Relaxed structures from a DFT study of Mn substituting for Cu at the (211) twin boundary in θ-CuAl2

They can include metastable forms and reference structures, such as a clean host or a free molecule. Learned potentials proposed many of the starting structures, and made any amorphous part.

A periodic cell (Al96Cu47Mn, net moment 2.3 μB), relaxed in r2SCAN with the first 24 atoms held:
144
Lattice="6.8402 -4.8015 0 1.689 9.603 0 0 0 28.1067" pbc="T T T"
Cu 1.464 2.077 0.713
Cu 2.308 6.878 0.713
Al 4.456 -0.753 1.02
Al 5.3 4.048 1.02
Al 5.98 -3.622 1.318
Al 6.825 1.18 1.318
Al 1.536 -0.371 1.495
Al 2.381 4.43 1.495
Al 3.8 1.877 1.702
Al 4.644 6.678 1.702
Cu 6.787 -1.255 1.821
Cu 7.631 3.546 1.821
Cu 1.587 2.341 26.371
Cu 2.431 7.142 26.371
Al 5.429 0.671 26.752
Al 6.273 5.473 26.752
Al 0.71 0.084 27.033
Al 1.554 4.885 27.033
Al 2.979 -1.721 27.088
Al 3.823 3.08 27.088
Al 6.177 -1.979 27.387
Al 7.022 2.823 27.387
Cu 3.087 0.707 27.653
Cu 3.932 5.509 27.653
Cu 5.327 0.29 3.056
Cu 6.17 5.091 3.057
Al 1.454 2.047 3.263
Al 2.299 6.849 3.264
Al 5.312 -2.195 3.708
Al 3.005 -0.582 3.675
Al 6.157 2.607 3.707
Al 3.848 4.221 3.675
Al 7.638 -0.097 4.006
Al 8.481 4.704 4.007
Cu 3.806 1.748 4.239
Cu 4.65 6.55 4.24
Cu 2.297 3.201 5.401
Cu 3.141 8.004 5.405
Al 5.303 0.211 5.608
Al 6.146 5.011 5.609
Al 6.801 -2.448 5.926
Al 7.646 2.354 5.927
Al 2.315 0.736 6.061
Al 3.159 5.536 6.061
Al 3.811 -1.909 6.348
Al 4.655 2.892 6.348
Cu 7.648 -0.125 6.56
Cu 8.492 4.679 6.56
Cu 5.307 -3.453 7.726
Cu 6.151 1.347 7.723
Al 2.301 3.129 7.956
Al 3.142 7.929 7.959
Al 3.806 0.486 8.291
Al 6.98 3.673 8.349
Al 4.649 5.287 8.291
Al 6.136 -1.129 8.351
Al 0.819 0.998 8.689
Al 1.663 5.793 8.687
Cu 3.796 -1.987 8.893
Cu 4.643 2.816 8.892
Cu 2.315 -0.542 10.099
Cu 3.161 4.255 10.106
Al 5.302 -3.504 10.259
Al 6.145 1.288 10.255
Al 0.82 3.391 10.549
Al 1.673 8.189 10.538
Al 3.204 1.78 10.764
Al 4.04 6.583 10.756
Al 4.648 -0.815 11.017
Al 5.501 3.984 11.007
Cu 0.813 0.913 11.241
Cu 1.651 5.702 11.235
Cu 6.124 -2.348 12.312
Cu 6.985 2.457 12.292
Al 2.288 -0.679 12.673
Al 3.152 4.128 12.677
Al 7.029 -0.084 13
Al 4.753 1.713 13.043
Al 7.888 4.706 12.983
Al 5.577 6.506 13.052
Al 1.549 1.983 13.308
Al 2.396 6.766 13.305
Cu 4.627 -0.724 13.579
Cu 5.503 4.08 13.569
Cu 6.262 -2.076 14.759
Cu 7.061 2.661 14.757
Al 3.233 0.717 15.051
Al 4.089 5.518 15.082
Al 1.76 3.572 15.376
Al 2.556 8.377 15.358
Al 6.131 0.353 15.538
Al 7.002 5.143 15.519
Al 3.896 -1.897 15.732
Al 4.711 2.925 15.738
Cu 0.886 1.197 15.846
Cu 1.752 6.016 15.864
Cu 2.366 -0.324 17.1
Mn 3.226 4.453 17.12
Al 6.208 -2.09 17.308
Al 7.081 2.71 17.305
Al 4.713 0.537 17.749
Al 5.522 5.356 17.717
Al 2.364 2.17 17.761
Al 3.234 6.925 17.764
Al 0.05 0.054 18.06
Al 0.935 4.841 18.081
Cu 3.891 -1.765 18.303
Cu 4.746 3.006 18.312
Cu 5.383 -3.248 19.459
Cu 6.271 1.575 19.461
Al 2.391 -0.219 19.653
Al 3.234 4.581 19.66
Al 0.889 2.417 20.012
Al 1.757 7.237 20.006
Al 5.399 -0.77 20.115
Al 6.247 4.029 20.133
Al 3.91 1.877 20.431
Al 4.735 6.702 20.426
Cu 0.058 0.103 20.628
Cu 0.883 4.905 20.649
Cu 2.404 3.436 21.786
Cu 3.248 8.253 21.804
Al 5.411 -3.138 22.015
Al 6.253 1.651 22.034
Al 4.741 4.3 22.345
Al 3.908 -0.493 22.351
Al 1.56 1.12 22.426
Al 2.425 5.909 22.405
Al 6.893 -1.01 22.769
Al 7.735 3.791 22.755
Cu 3.908 1.966 22.97
Cu 4.758 6.779 22.962
Cu 5.398 0.532 24.179
Cu 6.238 5.333 24.166
Al 2.412 3.502 24.319
Al 3.26 8.301 24.329
Al 6.888 -3.394 24.615
Al 7.742 1.409 24.608
Al 4.523 -1.795 24.814
Al 5.366 3.008 24.817
Al 3.069 0.802 25.093
Al 3.914 5.606 25.091
Cu 6.906 -0.911 25.312
Cu 7.747 3.891 25.307

A periodic cell (Al96Cu47Mn, net moment 2.4 μB), relaxed in r2SCAN with the first 24 atoms held:
144
Lattice="6.8402 -4.8015 0 1.689 9.603 0 0 0 28.1067" pbc="T T T"
Cu 1.464 2.077 0.713
Cu 2.308 6.878 0.713
Al 4.456 -0.753 1.02
Al 5.3 4.048 1.02
Al 5.98 -3.622 1.318
Al 6.825 1.18 1.318
Al 1.536 -0.371 1.495
Al 2.381 4.43 1.495
Al 3.8 1.877 1.702
Al 4.644 6.678 1.702
Cu 6.787 -1.255 1.821
Cu 7.631 3.546 1.821
Cu 1.587 2.341 26.371
Cu 2.431 7.142 26.371
Al 5.429 0.671 26.752
Al 6.273 5.473 26.752
Al 0.71 0.084 27.033
Al 1.554 4.885 27.033
Al 2.979 -1.721 27.088
Al 3.823 3.08 27.088
Al 6.177 -1.979 27.387
Al 7.022 2.823 27.387
Cu 3.087 0.707 27.653
Cu 3.932 5.509 27.653
Cu 5.322 0.29 3.06
Cu 6.17 5.091 3.057
Al 1.454 2.051 3.264
Al 2.297 6.851 3.261
Al 5.311 -2.195 3.707
Al 2.998 -0.581 3.677
Al 6.15 2.606 3.703
Al 3.845 4.22 3.677
Al 7.635 -0.096 4.003
Al 8.48 4.707 4.014
Cu 3.799 1.748 4.243
Cu 4.646 6.548 4.232
Cu 2.297 3.21 5.403
Cu 3.136 7.999 5.399
Al 5.295 0.208 5.614
Al 6.141 5.009 5.604
Al 6.805 -2.454 5.933
Al 7.631 2.359 5.918
Al 2.299 0.737 6.07
Al 3.154 5.544 6.068
Al 3.807 -1.919 6.339
Al 4.654 2.893 6.354
Cu 7.642 -0.111 6.548
Cu 8.487 4.675 6.57
Cu 5.283 -3.458 7.709
Cu 6.142 1.342 7.728
Al 2.291 3.139 7.943
Al 3.15 7.914 7.944
Al 6.135 -1.128 8.335
Al 3.802 0.469 8.28
Al 6.958 3.655 8.332
Al 4.65 5.273 8.294
Al 0.799 1.001 8.704
Al 1.644 5.801 8.708
Cu 3.81 -1.996 8.9
Cu 4.613 2.791 8.904
Cu 2.309 -0.571 10.089
Cu 3.151 4.268 10.099
Al 5.322 -3.545 10.258
Al 6.124 1.268 10.271
Al 0.821 3.349 10.539
Al 1.641 8.195 10.549
Al 4.054 6.561 10.747
Al 3.159 1.778 10.777
Al 4.627 -0.84 11.032
Al 5.453 3.954 11.033
Mn 0.806 0.892 11.249
Cu 1.644 5.694 11.263
Cu 6.114 -2.351 12.329
Cu 6.955 2.429 12.321
Al 2.248 -0.658 12.698
Al 3.125 4.128 12.716
Al 6.996 -0.093 12.998
Al 7.878 4.691 12.977
Al 4.733 1.729 13.083
Al 5.549 6.539 13.055
Al 1.538 1.953 13.333
Al 2.377 6.758 13.35
Cu 4.608 -0.718 13.596
Cu 5.489 4.109 13.599
Cu 6.242 -2.061 14.784
Cu 7.087 2.704 14.76
Al 3.267 0.744 15.106
Al 4.094 5.542 15.09
Al 1.735 3.61 15.358
Al 2.57 8.402 15.398
Al 7.022 5.17 15.54
Al 6.17 0.369 15.563
Al 3.904 -1.893 15.773
Al 4.764 2.926 15.769
Cu 0.922 1.242 15.873
Cu 1.759 6.039 15.893
Cu 2.385 -0.301 17.131
Cu 3.224 4.491 17.12
Al 6.255 -2.059 17.331
Al 7.099 2.746 17.323
Al 4.704 0.57 17.746
Al 5.56 5.37 17.729
Al 2.389 2.183 17.764
Al 3.244 6.98 17.766
Al 0.072 0.084 18.068
Al 0.915 4.885 18.076
Cu 3.904 -1.765 18.311
Cu 4.75 3.044 18.306
Cu 5.418 -3.216 19.472
Cu 6.26 1.593 19.471
Al 2.411 -0.221 19.678
Al 3.251 4.58 19.675
Al 0.915 2.44 19.993
Al 1.761 7.239 19.992
Al 5.403 -0.748 20.122
Al 6.244 4.057 20.123
Al 3.902 1.899 20.419
Al 4.747 6.694 20.419
Cu 0.068 0.11 20.626
Cu 0.91 4.917 20.628
Cu 2.408 3.444 21.794
Cu 3.256 8.245 21.794
Al 5.418 -3.138 22.024
Al 6.261 1.668 22.025
Al 3.912 -0.496 22.358
Al 1.579 1.117 22.412
Al 4.754 4.304 22.361
Al 2.423 5.919 22.413
Al 6.902 -1.001 22.76
Al 7.749 3.799 22.762
Cu 3.915 1.973 22.965
Cu 4.762 6.776 22.966
Cu 5.404 0.535 24.171
Cu 6.249 5.337 24.171
Al 2.418 3.502 24.326
Al 3.262 8.303 24.326
Al 6.899 -3.394 24.606
Al 7.742 1.41 24.606
Al 4.527 -1.792 24.819
Al 5.371 3.009 24.818
Al 3.073 0.803 25.09
Al 3.917 5.605 25.089
Cu 6.908 -0.911 25.311
Cu 7.753 3.891 25.312

A periodic cell (Al96Cu47Mn, net moment 2.7 μB), relaxed in r2SCAN with the first 24 atoms held:
144
Lattice="6.8402 -4.8015 0 1.689 9.603 0 0 0 28.1067" pbc="T T T"
Cu 1.464 2.077 0.713
Cu 2.308 6.878 0.713
Al 4.456 -0.753 1.02
Al 5.3 4.048 1.02
Al 5.98 -3.622 1.318
Al 6.825 1.18 1.318
Al 1.536 -0.371 1.495
Al 2.381 4.43 1.495
Al 3.8 1.877 1.702
Al 4.644 6.678 1.702
Cu 6.787 -1.255 1.821
Cu 7.631 3.546 1.821
Cu 1.587 2.341 26.371
Cu 2.431 7.142 26.371
Al 5.429 0.671 26.752
Al 6.273 5.473 26.752
Al 0.71 0.084 27.033
Al 1.554 4.885 27.033
Al 2.979 -1.721 27.088
Al 3.823 3.08 27.088
Al 6.177 -1.979 27.387
Al 7.022 2.823 27.387
Cu 3.087 0.707 27.653
Cu 3.932 5.509 27.653
Cu 5.327 0.296 3.058
Cu 6.172 5.098 3.058
Al 1.458 2.059 3.268
Al 2.303 6.859 3.266
Al 5.315 -2.187 3.711
Al 3.007 -0.566 3.676
Al 6.158 2.615 3.712
Al 3.85 4.235 3.677
Al 7.637 -0.085 4.009
Al 8.483 4.717 4.005
Cu 3.809 1.765 4.24
Cu 4.653 6.565 4.238
Cu 2.301 3.227 5.408
Cu 3.145 8.025 5.404
Al 5.305 0.236 5.617
Al 6.152 5.036 5.613
Al 6.807 -2.419 5.93
Al 7.649 2.382 5.932
Al 2.319 0.759 6.06
Al 3.164 5.561 6.066
Al 3.814 -1.887 6.345
Al 4.659 2.918 6.351
Cu 7.651 -0.091 6.568
Cu 8.498 4.708 6.561
Cu 5.314 -3.421 7.726
Cu 6.158 1.383 7.742
Al 2.309 3.168 7.963
Al 3.155 7.972 7.958
Al 3.813 0.53 8.291
Al 4.656 5.329 8.294
Al 6.146 -1.098 8.359
Al 6.99 3.713 8.36
Al 0.823 1.032 8.692
Al 1.672 5.841 8.692
Cu 3.808 -1.945 8.889
Cu 4.651 2.861 8.898
Cu 2.329 -0.491 10.097
Cu 3.164 4.302 10.111
Al 5.314 -3.467 10.264
Al 6.155 1.358 10.282
Al 0.84 3.447 10.557
Al 1.683 8.268 10.572
Al 4.048 6.633 10.743
Al 3.209 1.832 10.769
Al 4.66 -0.763 11.003
Al 5.492 4.042 11.031
Cu 1.658 5.773 11.233
Cu 0.826 0.959 11.25
Cu 6.147 -2.275 12.289
Cu 7.009 2.555 12.315
Al 2.303 -0.651 12.68
Al 3.159 4.193 12.689
Al 7.052 -0.011 13.014
Al 4.779 1.761 13.047
Al 5.609 6.538 13.011
Al 8.029 4.802 13.177
Al 1.591 2.052 13.301
Al 2.421 6.806 13.294
Cu 4.631 -0.688 13.574
Cu 5.527 4.133 13.606
Cu 6.174 -2.146 14.725
Cu 7.04 2.602 14.75
Al 3.287 0.75 15.076
Al 4.084 5.546 15.08
Al 1.648 3.541 15.437
Al 6.099 0.304 15.547
Al 2.518 8.273 15.452
Al 6.952 5.093 15.611
Mn 0.888 1.124 15.714
Al 3.894 -1.897 15.752
Al 4.763 2.934 15.768
Cu 1.709 5.96 15.885
Cu 2.371 -0.358 17.102
Cu 3.2 4.468 17.117
Al 6.256 -2.155 17.285
Al 7.062 2.677 17.341
Al 2.323 2.122 17.714
Al 4.685 0.524 17.757
Al 5.494 5.327 17.775
Al 3.219 6.92 17.809
Al 0.05 0.047 18.024
Al 0.87 4.82 18.087
Cu 3.897 -1.797 18.295
Cu 4.693 2.986 18.305
Cu 5.392 -3.252 19.466
Cu 6.232 1.55 19.475
Al 2.39 -0.263 19.665
Al 3.228 4.55 19.67
Al 0.901 2.408 19.989
Al 1.727 7.215 19.999
Al 5.385 -0.79 20.124
Al 6.225 4.014 20.115
Al 3.873 1.859 20.418
Al 4.734 6.664 20.423
Cu 0.051 0.084 20.61
Cu 0.886 4.885 20.638
Cu 2.394 3.421 21.791
Cu 3.238 8.219 21.789
Al 5.403 -3.165 22.017
Al 6.243 1.647 22.026
Al 3.894 -0.513 22.355
Al 1.559 1.095 22.406
Al 4.743 4.285 22.358
Al 2.406 5.897 22.416
Al 6.884 -1.026 22.763
Al 7.734 3.779 22.757
Cu 3.899 1.956 22.966
Cu 4.748 6.758 22.965
Cu 5.393 0.522 24.169
Cu 6.239 5.323 24.168
Al 2.409 3.491 24.321
Al 3.252 8.294 24.32
Al 6.892 -3.4 24.606
Al 7.733 1.403 24.611
Al 4.519 -1.804 24.813
Al 5.366 2.996 24.816
Al 3.064 0.792 25.093
Al 3.908 5.596 25.091
Cu 6.902 -0.918 25.311
Cu 7.748 3.887 25.313

A periodic cell (Al96Cu47Mn, net moment 2.8 μB), relaxed in r2SCAN with the first 24 atoms held:
144
Lattice="6.8402 -4.8015 0 1.689 9.603 0 0 0 28.1067" pbc="T T T"
Cu 1.464 2.077 0.713
Cu 2.308 6.878 0.713
Al 4.456 -0.753 1.02
Al 5.3 4.048 1.02
Al 5.98 -3.622 1.318
Al 6.825 1.18 1.318
Al 1.536 -0.371 1.495
Al 2.381 4.43 1.495
Al 3.8 1.877 1.702
Al 4.644 6.678 1.702
Cu 6.787 -1.255 1.821
Cu 7.631 3.546 1.821
Cu 1.587 2.341 26.371
Cu 2.431 7.142 26.371
Al 5.429 0.671 26.752
Al 6.273 5.473 26.752
Al 0.71 0.084 27.033
Al 1.554 4.885 27.033
Al 2.979 -1.721 27.088
Al 3.823 3.08 27.088
Al 6.177 -1.979 27.387
Al 7.022 2.823 27.387
Cu 3.087 0.707 27.653
Cu 3.932 5.509 27.653
Cu 5.323 0.29 3.058
Cu 6.17 5.091 3.057
Al 1.455 2.049 3.264
Al 2.299 6.851 3.265
Al 5.309 -2.196 3.707
Al 3.002 -0.582 3.677
Al 6.153 2.607 3.704
Al 3.848 4.221 3.674
Al 7.635 -0.094 4.003
Al 8.48 4.705 4.009
Cu 3.804 1.75 4.238
Cu 4.647 6.55 4.239
Cu 2.296 3.206 5.4
Cu 3.138 8.004 5.41
Al 5.297 0.214 5.609
Al 6.142 5.013 5.611
Al 6.801 -2.448 5.926
Al 7.638 2.356 5.925
Al 2.308 0.738 6.056
Al 3.16 5.536 6.061
Al 3.812 -1.91 6.346
Al 4.652 2.897 6.353
Cu 7.642 -0.121 6.552
Cu 8.485 4.676 6.566
Cu 5.309 -3.447 7.725
Cu 6.147 1.348 7.724
Al 2.298 3.136 7.95
Al 3.144 7.928 7.962
Al 3.798 0.492 8.278
Al 4.652 5.288 8.3
Al 6.134 -1.122 8.351
Al 6.966 3.679 8.361
Al 0.826 1.004 8.684
Al 1.656 5.792 8.684
Cu 3.8 -1.981 8.893
Cu 4.639 2.816 8.901
Cu 2.316 -0.541 10.093
Cu 3.143 4.265 10.087
Al 5.311 -3.498 10.253
Al 6.157 1.291 10.254
Al 0.826 3.395 10.541
Al 1.673 8.184 10.531
Al 3.172 1.78 10.732
Al 4.037 6.587 10.753
Al 4.641 -0.8 11.03
Al 5.483 3.987 11.019
Cu 0.803 0.896 11.236
Cu 1.663 5.713 11.252
Cu 6.144 -2.316 12.29
Cu 6.981 2.456 12.31
Al 2.284 -0.689 12.677
Al 3.152 4.096 12.677
Al 7.058 -0.102 13.006
Al 4.731 1.718 13.021
Al 7.881 4.735 12.988
Al 5.622 6.53 13.055
Al 1.52 1.966 13.323
Al 2.382 6.758 13.333
Cu 4.63 -0.7 13.6
Mn 5.512 4.087 13.589
Cu 6.232 -2.098 14.758
Cu 7.107 2.671 14.778
Al 3.241 0.746 15.083
Al 4.118 5.525 15.086
Al 1.718 3.587 15.393
Al 2.597 8.377 15.395
Al 6.976 5.143 15.528
Al 6.17 0.346 15.557
Al 4.754 2.923 15.75
Al 3.899 -1.867 15.778
Cu 0.89 1.214 15.862
Cu 1.784 6.022 15.882
Cu 2.373 -0.293 17.133
Cu 3.211 4.501 17.141
Al 6.245 -2.069 17.31
Al 7.101 2.719 17.329
Al 4.698 0.582 17.729
Al 2.385 2.179 17.76
Al 5.547 5.381 17.752
Al 3.244 6.981 17.778
Al 0.049 0.076 18.059
Al 0.908 4.869 18.086
Cu 3.902 -1.744 18.313
Cu 4.746 3.047 18.297
Cu 5.416 -3.204 19.466
Cu 6.251 1.587 19.469
Al 2.401 -0.207 19.679
Al 3.248 4.581 19.681
Al 0.912 2.443 19.994
Al 1.746 7.245 19.99
Al 5.392 -0.74 20.128
Al 6.234 4.06 20.122
Al 3.899 1.908 20.418
Al 4.742 6.705 20.413
Cu 0.056 0.116 20.625
Cu 0.903 4.918 20.635
Cu 2.402 3.446 21.797
Cu 3.246 8.249 21.79
Al 5.41 -3.133 22.021
Al 6.252 1.668 22.024
Al 3.903 -0.492 22.361
Al 1.572 1.121 22.413
Al 4.75 4.307 22.358
Al 2.417 5.924 22.413
Al 6.895 -1 22.762
Al 7.74 3.801 22.76
Cu 3.911 1.978 22.969
Cu 4.755 6.777 22.961
Cu 5.399 0.537 24.171
Cu 6.245 5.338 24.169
Al 2.413 3.504 24.327
Al 3.258 8.303 24.324
Al 6.894 -3.391 24.609
Al 7.739 1.411 24.608
Al 4.524 -1.791 24.815
Al 5.371 3.011 24.819
Al 3.069 0.804 25.09
Al 3.915 5.606 25.09
Cu 6.905 -0.909 25.311
Cu 7.751 3.893 25.312

A periodic cell (Al96Cu47Mn, net moment 3.2 μB), relaxed in r2SCAN with the first 24 atoms held:
144
Lattice="6.8402 -4.8015 0 1.689 9.603 0 0 0 28.1067" pbc="T T T"
Cu 1.464 2.077 0.713
Cu 2.308 6.878 0.713
Al 4.456 -0.753 1.02
Al 5.3 4.048 1.02
Al 5.98 -3.622 1.318
Al 6.825 1.18 1.318
Al 1.536 -0.371 1.495
Al 2.381 4.43 1.495
Al 3.8 1.877 1.702
Al 4.644 6.678 1.702
Cu 6.787 -1.255 1.821
Cu 7.631 3.546 1.821
Cu 1.587 2.341 26.371
Cu 2.431 7.142 26.371
Al 5.429 0.671 26.752
Al 6.273 5.473 26.752
Al 0.71 0.084 27.033
Al 1.554 4.885 27.033
Al 2.979 -1.721 27.088
Al 3.823 3.08 27.088
Al 6.177 -1.979 27.387
Al 7.022 2.823 27.387
Cu 3.087 0.707 27.653
Cu 3.932 5.509 27.653
Cu 5.327 0.291 3.055
Cu 6.168 5.094 3.057
Al 1.455 2.05 3.262
Al 2.301 6.853 3.264
Al 5.31 -2.194 3.706
Al 3.004 -0.578 3.672
Al 6.155 2.609 3.708
Al 3.848 4.225 3.673
Al 7.637 -0.092 4.004
Al 8.479 4.709 4.006
Cu 3.806 1.751 4.235
Cu 4.649 6.555 4.243
Cu 2.296 3.209 5.396
Cu 3.141 8.013 5.403
Al 5.3 0.219 5.61
Al 6.146 5.021 5.612
Al 6.798 -2.437 5.925
Al 7.644 2.365 5.924
Al 2.315 0.745 6.055
Al 3.154 5.543 6.058
Al 4.653 2.897 6.34
Al 3.809 -1.898 6.351
Cu 7.643 -0.117 6.553
Cu 8.492 4.694 6.556
Cu 5.306 -3.439 7.732
Cu 6.152 1.36 7.724
Al 2.293 3.135 7.949
Al 3.146 7.951 7.958
Al 3.804 0.504 8.286
Al 6.976 3.686 8.332
Al 4.648 5.304 8.287
Al 6.137 -1.114 8.356
Al 0.807 1.009 8.697
Al 1.665 5.805 8.671
Cu 3.797 -1.966 8.895
Cu 4.637 2.83 8.881
Cu 2.32 -0.507 10.099
Cu 3.146 4.265 10.085
Al 6.136 1.298 10.239
Al 5.299 -3.479 10.273
Al 1.672 8.22 10.506
Al 0.809 3.409 10.563
Al 4.011 6.609 10.727
Al 3.207 1.805 10.775
Al 4.645 -0.798 11.031
Al 5.471 4.018 10.999
Cu 1.648 5.712 11.224
Cu 0.806 0.931 11.257
Cu 6.977 2.49 12.226
Cu 6.122 -2.32 12.333
Al 2.304 -0.643 12.668
Al 3.124 4.137 12.67
Al 7.849 4.723 12.981
Al 5.542 6.535 13.002
Al 7.04 -0.026 13.052
Al 4.765 1.727 13.08
Al 1.525 1.983 13.342
Al 2.419 6.801 13.278
Cu 4.622 -0.72 13.599
Cu 5.453 4.112 13.575
Mn 7.066 2.61 14.665
Cu 6.232 -2.112 14.78
Al 3.212 0.72 15.075
Al 4.089 5.533 15.072
Al 1.728 3.578 15.407
Al 2.536 8.394 15.387
Al 6.123 0.327 15.586
Al 7.001 5.119 15.552
Al 3.897 -1.899 15.764
Al 4.742 2.887 15.771
Cu 0.9 1.232 15.907
Cu 1.763 6.01 15.896
Cu 2.353 -0.324 17.124
Cu 3.229 4.491 17.121
Al 6.237 -2.065 17.331
Al 7.068 2.729 17.294
Al 5.544 5.366 17.748
Al 4.67 0.559 17.766
Al 2.38 2.169 17.78
Al 3.232 6.966 17.784
Al 0.047 0.063 18.087
Al 0.909 4.867 18.086
Cu 3.889 -1.769 18.308
Cu 4.723 3.036 18.318
Cu 5.402 -3.216 19.479
Cu 6.25 1.585 19.463
Al 2.396 -0.224 19.676
Al 3.242 4.573 19.685
Al 0.898 2.44 20
Al 1.74 7.238 19.992
Al 5.386 -0.749 20.129
Al 6.237 4.046 20.122
Al 3.892 1.892 20.426
Al 4.733 6.693 20.417
Cu 0.056 0.11 20.633
Cu 0.899 4.911 20.634
Cu 2.398 3.441 21.802
Cu 3.244 8.242 21.796
Al 5.409 -3.137 22.029
Al 6.25 1.665 22.022
Al 3.903 -0.499 22.362
Al 1.57 1.114 22.415
Al 4.747 4.301 22.364
Al 2.412 5.918 22.415
Al 6.893 -1.003 22.765
Al 7.739 3.797 22.765
Cu 3.908 1.971 22.968
Cu 4.752 6.772 22.963
Cu 5.398 0.534 24.174
Cu 6.242 5.335 24.173
Al 2.412 3.503 24.329
Al 3.257 8.302 24.327
Al 6.893 -3.393 24.609
Al 7.737 1.409 24.61
Al 4.525 -1.795 24.818
Al 5.37 3.007 24.821
Al 3.069 0.801 25.092
Al 3.913 5.604 25.091
Cu 6.905 -0.911 25.313
Cu 7.75 3.891 25.313

A periodic cell (Al96Cu47Mn, net moment 2.9 μB), relaxed in r2SCAN with the first 24 atoms held:
144
Lattice="6.8402 -4.8015 0 1.689 9.603 0 0 0 28.1067" pbc="T T T"
Cu 1.464 2.077 0.713
Cu 2.308 6.878 0.713
Al 4.456 -0.753 1.02
Al 5.3 4.048 1.02
Al 5.98 -3.622 1.318
Al 6.825 1.18 1.318
Al 1.536 -0.371 1.495
Al 2.381 4.43 1.495
Al 3.8 1.877 1.702
Al 4.644 6.678 1.702
Cu 6.787 -1.255 1.821
Cu 7.631 3.546 1.821
Cu 1.587 2.341 26.371
Cu 2.431 7.142 26.371
Al 5.429 0.671 26.752
Al 6.273 5.473 26.752
Al 0.71 0.084 27.033
Al 1.554 4.885 27.033
Al 2.979 -1.721 27.088
Al 3.823 3.08 27.088
Al 6.177 -1.979 27.387
Al 7.022 2.823 27.387
Cu 3.087 0.707 27.653
Cu 3.932 5.509 27.653
Cu 5.318 0.284 3.053
Cu 6.163 5.085 3.056
Al 1.444 2.036 3.258
Al 2.29 6.839 3.261
Al 5.298 -2.201 3.703
Al 2.994 -0.598 3.677
Al 6.143 2.601 3.701
Al 3.838 4.207 3.676
Al 7.623 -0.107 4.006
Al 8.47 4.694 4.009
Cu 3.792 1.732 4.236
Cu 4.635 6.535 4.24
Cu 2.274 3.182 5.391
Cu 3.118 7.985 5.401
Al 5.279 0.187 5.605
Al 6.126 4.992 5.606
Al 6.777 -2.472 5.926
Al 7.618 2.33 5.924
Al 2.291 0.715 6.052
Al 3.129 5.519 6.057
Al 3.784 -1.931 6.349
Al 4.631 2.869 6.339
Cu 7.618 -0.153 6.553
Cu 8.468 4.656 6.561
Cu 5.276 -3.482 7.725
Cu 6.119 1.318 7.724
Al 2.26 3.087 7.938
Al 3.099 7.885 7.957
Al 3.771 0.44 8.286
Al 6.947 3.638 8.338
Al 4.617 5.246 8.281
Al 6.1 -1.152 8.352
Al 0.779 0.953 8.701
Al 1.625 5.75 8.687
Cu 3.76 -2.025 8.89
Cu 4.591 2.785 8.87
Cu 2.245 -0.61 10.097
Cu 3.115 4.221 10.096
Al 5.247 -3.56 10.258
Al 6.087 1.26 10.254
Al 0.768 3.319 10.524
Al 1.577 8.127 10.584
Al 3.078 1.744 10.666
Al 3.984 6.53 10.727
Al 4.593 -0.877 11.021
Al 5.456 3.908 11.026
Cu 0.759 0.856 11.252
Cu 1.607 5.655 11.255
Cu 6.065 -2.434 12.339
Mn 6.88 2.316 12.427
Al 2.259 -0.689 12.678
Al 3.091 4.118 12.675
Al 6.966 -0.218 12.926
Al 4.539 1.65 12.941
Al 7.767 4.647 12.926
Al 5.486 6.475 13.005
Al 1.507 1.95 13.347
Al 2.365 6.76 13.364
Cu 4.574 -0.767 13.599
Cu 5.41 4.029 13.601
Cu 6.286 -1.989 14.79
Cu 7.183 2.874 14.828
Al 3.281 0.761 15.1
Al 4.111 5.543 15.08
Al 6.237 0.506 15.443
Al 1.75 3.691 15.386
Al 2.661 8.495 15.362
Al 7.095 5.263 15.562
Al 3.927 -1.883 15.781
Al 4.789 2.943 15.778
Cu 0.977 1.329 15.903
Cu 1.823 6.133 15.914
Cu 2.435 -0.236 17.145
Cu 3.262 4.561 17.146
Al 6.294 -1.984 17.336
Al 7.149 2.831 17.355
Al 4.784 0.621 17.694
Al 5.593 5.427 17.735
Al 2.448 2.246 17.777
Al 3.287 7.056 17.783
Al 0.127 0.158 18.086
Al 0.948 4.95 18.067
Cu 3.949 -1.701 18.312
Cu 4.784 3.095 18.312
Cu 5.45 -3.159 19.479
Cu 6.292 1.638 19.465
Al 2.444 -0.178 19.692
Al 3.278 4.622 19.688
Al 0.944 2.483 20
Al 1.784 7.288 20.002
Al 5.43 -0.693 20.127
Al 6.276 4.106 20.124
Al 3.932 1.944 20.418
Al 4.774 6.743 20.414
Cu 0.093 0.157 20.636
Cu 0.937 4.958 20.629
Cu 2.429 3.481 21.805
Cu 3.276 8.281 21.804
Al 5.438 -3.102 22.032
Al 6.28 1.697 22.027
Al 3.93 -0.471 22.361
Al 1.597 1.154 22.418
Al 4.774 4.329 22.357
Al 2.44 5.955 22.418
Al 6.922 -0.969 22.761
Al 7.766 3.828 22.76
Cu 3.933 1.998 22.966
Cu 4.777 6.799 22.964
Cu 5.415 0.554 24.174
Cu 6.258 5.354 24.172
Al 2.427 3.514 24.335
Al 3.271 8.314 24.335
Al 6.905 -3.382 24.606
Al 7.75 1.419 24.607
Al 4.536 -1.776 24.822
Al 5.38 3.025 24.822
Al 3.081 0.817 25.087
Al 3.925 5.62 25.087
Cu 6.913 -0.902 25.313
Cu 7.758 3.9 25.312
